Relaxed structures from a DFT study of one impact of a neutral 15 eV Ar atom on bare monoclinic HfO2(-111); incident along the normal, aimed at a point 0.1 Å from the highest atom, on a line that passes 0.10 Å from O at the top and 1.82 Å from Hf 0.9 Å below the top

They can include metastable forms, forms that only their symmetry keeps from distorting, and reference structures, such as a clean host or a free molecule. Many lattices were held, and may come from another functional. Learned potentials proposed many of the starting structures, and made any amorphous part.

A slab after an impact (48 Hf and 96 O atoms), relaxed in r2SCAN with the first 27 atoms held:
144
Lattice="11.8704 0 0 -4.9449 11.0328 0 0 0 26" pbc="T T F"
O 7.925 3.174 2
O 2.319 6.852 2
O -3.286 10.529 2
O 10.59 0.416 2.448
O 4.985 4.093 2.448
O -0.62 7.771 2.448
O 4.385 0.5 2.553
O -1.22 4.177 2.553
O 5.045 7.855 2.553
O 8.164 0.628 2.949
Hf 9.442 2.306 2.904
O 2.559 4.306 2.949
Hf 3.837 5.984 2.904
O -3.046 7.983 2.949
Hf -1.768 9.662 2.904
O 1.771 1.988 3.136
O 8.036 5.665 3.136
O 2.431 9.343 3.136
Hf 3.791 2.556 3.16
Hf -1.815 6.234 3.16
Hf 4.451 9.911 3.16
Hf 6.25 0.095 3.445
Hf 0.579 0.316 3.425
Hf 0.645 3.773 3.445
Hf 6.844 3.994 3.425
Hf 6.911 7.45 3.445
Hf 1.239 7.671 3.425
O 5.821 2.094 3.932
O 0.222 5.78 3.94
O 6.493 9.454 3.937
O -0.569 2.207 4.162
O 5.691 5.884 4.198
O 0.088 9.56 4.152
O 8.546 3.033 4.515
O 2.894 6.707 4.499
O -2.705 10.389 4.499
O 3.75 2.968 5.113
O -1.856 6.629 5.126
O 4.409 10.291 5.123
O 6.656 0.189 5.498
O 1.03 3.862 5.501
O 7.317 7.53 5.511
O 0.237 0.279 5.738
O 6.545 3.94 5.665
O 0.909 7.66 5.73
Hf -0.129 5.726 6.049
Hf 6.166 9.347 6.037
O 4.215 0.421 6.105
Hf 5.496 2.042 6.051
O 4.865 7.767 6.134
O -1.396 4.112 6.214
Hf -0.281 2.265 6.276
Hf 0.379 9.63 6.273
Hf 5.993 5.866 6.402
Hf 8.514 3.524 6.512
Hf 2.943 7.215 6.465
Hf -2.667 10.879 6.476
Hf 8.395 0.131 6.74
O 9.679 1.697 6.676
Hf 2.769 3.79 6.733
O 4.037 5.377 6.688
O -1.532 9.063 6.655
Hf -2.829 7.471 6.771
O 1.766 1.854 7.053
O 8.137 5.543 7.069
O 2.454 9.23 7.062
O 7.233 1.932 7.305
O 1.619 5.651 7.277
O -3.959 9.317 7.295
O 4.328 2.687 7.589
O -1.11 6.554 7.629
O 5.136 10.168 7.605
O 6.119 4.399 8.22
O -0.18 2.783 8.318
O 6.184 6.81 8.28
O 0.482 10.169 8.311
O -2.28 11.002 8.646
O 8.828 3.592 8.723
O 3.284 7.383 8.662
O 8.127 0.088 8.898
O 2.53 3.792 8.903
O -3.099 7.43 8.93
Hf 1.535 1.832 9.174
Hf 7.617 5.462 9.192
Hf 2.143 9.19 9.167
O 0.263 0.255 9.334
Hf 4.758 3.534 9.427
Hf 2.021 5.786 9.412
O 0.866 7.629 9.353
Hf 7.666 2.045 9.547
Hf -3.557 9.442 9.455
Hf -1.069 7.01 9.634
Hf 5.273 10.661 9.552
O 5.672 1.628 9.716
O 0.067 5.189 9.743
O 6.365 8.933 9.821
Hf -1.182 3.585 9.859
Hf 5.054 7.329 9.852
Hf -0.541 10.984 9.87
O 9.741 1.6 10.195
O 4.08 5.432 10.152
O -1.521 9.024 10.209
O 3.196 1.67 10.433
O 6.802 3.877 10.445
O -2.362 5.395 10.415
O 3.92 9.148 10.429
O 0.537 2.689 10.836
O 6.806 6.478 10.821
O 1.281 10.19 10.801
O 1.986 6.197 11.422
O -3.538 9.865 11.487
O 4.594 3.468 11.64
O 7.726 1.971 11.696
O -0.787 7.079 11.792
O 5.587 10.71 11.759
O 10.268 3.408 12.008
O 4.691 7.201 12.003
O -0.848 10.858 12.017
Hf 9.561 1.367 12.319
Hf 3.566 1.837 12.427
Hf 6.484 3.421 12.429
Hf 3.625 5.313 12.461
Hf -2.014 5.454 12.451
Hf -1.85 8.928 12.48
Hf 4.318 9.164 12.504
Hf 1.214 10.462 12.746
Hf 0.476 3.045 12.8
Hf 6.734 6.731 12.772
O -3.109 7.222 12.827
O 2.37 8.674 12.817
O 2.449 3.624 12.89
O 1.699 1.27 13.017
O 7.969 4.792 12.991
Hf 1.071 7.009 13.002
Hf -4.422 10.587 13.107
O 5.537 1.605 13.217
O 3.362 10.95 13.18
O -0.149 5.081 13.352
O 5.521 5.16 13.353
O 6.184 8.75 13.413
O 0.015 8.909 13.461
O 11.16 1.474 13.595
O 2.58 6.166 13.92
O -2.918 9.719 13.977
